Relaxed structures: ZrSi on CdSe(0001)

The contact is strained to fit the semiconductor's face, in one or more orientations, and the learned potential PET-MAD chose the terminations. DFT then relaxed each cell, with the semiconductor's middle held.

A periodic cell with two interfaces (Cd35Se42Si24Zr32), relaxed in r2SCAN:
133
Lattice="0 7.5277 0 -10.8653 -3.7639 0 0.2429 1.8891 39.5179" pbc="T T T"
Se -6.519 -1.255 1.332
Se -8.692 2.509 1.332
Se -4.346 2.509 1.332
Se 0 2.509 1.332
Se -2.173 6.273 1.332
Cd -8.692 0 2.212
Cd -4.346 0 2.212
Cd -6.519 3.764 2.212
Cd -2.173 3.764 2.212
Cd 0 7.528 2.212
Se -8.692 0 4.877
Se -4.346 0 4.877
Se -6.519 3.764 4.877
Se -2.173 3.764 4.877
Se 0 7.528 4.877
Cd -6.519 -1.255 5.757
Cd -8.692 2.509 5.757
Cd -4.346 2.509 5.757
Cd 0 2.509 5.757
Cd -2.173 6.273 5.757
Se -6.538 -1.282 8.38
Se -8.679 2.486 8.381
Se -4.311 2.492 8.446
Se -0.034 2.491 8.441
Se -2.177 6.248 8.549
Cd -8.677 -0.035 9.256
Cd -6.536 3.725 9.258
Cd -4.414 -0.018 9.355
Cd 0.057 7.508 9.357
Cd -2.168 3.705 9.456
Se -5.88 0.696 11.66
Se -9.363 4.465 11.662
Se -9.297 0.653 11.763
Se -5.949 4.42 11.773
Se -2.199 2.609 12.204
Se -2.186 6.328 12.293
Zr -10.519 -1.214 13.211
Zr -4.753 2.542 13.237
Zr -10.507 2.575 13.191
Zr -4.744 6.345 13.215
Zr -7.617 0.67 14
Zr -7.652 4.413 13.993
Zr -2.186 0.68 14.329
Zr -2.187 4.45 14.334
Si -10.432 0.683 15.141
Si -4.937 0.674 15.146
Si -10.428 4.437 15.148
Si -4.943 4.446 15.134
Si -8.889 -1.208 15.55
Si -8.89 2.544 15.562
Si -3.502 2.558 15.783
Si -3.5 6.323 15.786
Zr -6.3 -1.203 16.556
Zr -6.296 2.563 16.557
Zr -0.828 2.562 16.659
Zr -0.83 6.323 16.666
Zr -8.978 0.67 17.627
Zr -8.975 4.436 17.62
Zr -3.562 0.68 17.724
Zr -3.563 4.442 17.72
Si -6.223 0.678 18.579
Si -0.766 0.68 18.628
Si -6.221 4.439 18.577
Si -0.764 4.441 18.63
Si -7.69 -1.212 19.167
Si -7.693 2.554 19.167
Si -2.245 2.557 19.233
Si -2.242 6.32 19.23
Zr -10.315 -1.205 20.116
Zr -10.316 2.565 20.116
Zr -4.912 2.559 20.108
Zr -4.909 6.319 20.098
Zr -7.635 0.672 21.164
Zr -2.191 0.676 21.194
Zr -7.634 4.431 21.165
Zr -2.192 4.44 21.199
Si -10.361 0.687 22.082
Si -4.926 0.67 22.07
Si -10.367 4.445 22.089
Si -4.925 4.44 22.078
Si -8.927 -1.207 22.745
Si -8.933 2.569 22.784
Si -3.524 2.558 22.774
Si -3.503 6.311 22.758
Zr -6.292 2.547 23.478
Zr -0.878 2.588 23.503
Zr -6.299 6.32 23.489
Zr -0.854 6.332 23.544
Zr -9.05 0.619 24.688
Zr -3.651 0.621 24.696
Zr -9.044 4.51 24.731
Zr -3.635 4.48 24.738
Se -6.358 0.697 25.441
Se -6.359 4.384 25.441
Se -0.966 8.268 25.419
Se -0.908 4.477 25.521
Se -8.909 -1.128 26.895
Se -3.75 6.362 26.853
Cd -9.005 2.253 27.234
Cd -3.785 2.435 27.221
Cd -6.329 6.136 27.681
Cd -1.306 6.132 27.947
Cd -10.534 4.6 28.031
Se -8.398 1.921 30.007
Se -4.122 1.877 29.971
Se -6.299 5.659 30.27
Se 0.176 1.922 30.441
Se -1.947 5.582 30.466
Cd -10.486 0.733 31.103
Cd -6.27 0.695 31.072
Cd -4.154 4.276 31.087
Cd -8.491 4.351 31.101
Cd -2.051 8.164 31.11
Se -10.622 0.634 33.761
Se -6.276 0.634 33.761
Se -8.449 4.398 33.761
Se -4.103 4.398 33.761
Se -1.93 8.162 33.761
Cd -10.622 -1.875 34.641
Cd -8.449 1.889 34.641
Cd -4.103 1.889 34.641
Cd -6.276 5.653 34.641
Cd -1.93 5.653 34.641
Se -10.622 -1.875 37.306
Se -8.449 1.889 37.306
Se -4.103 1.889 37.306
Se -6.276 5.653 37.306
Se -1.93 5.653 37.306
Cd -10.622 0.634 38.186
Cd -6.276 0.634 38.186
Cd -8.449 4.398 38.186
Cd -4.103 4.398 38.186
Cd -1.93 8.162 38.186
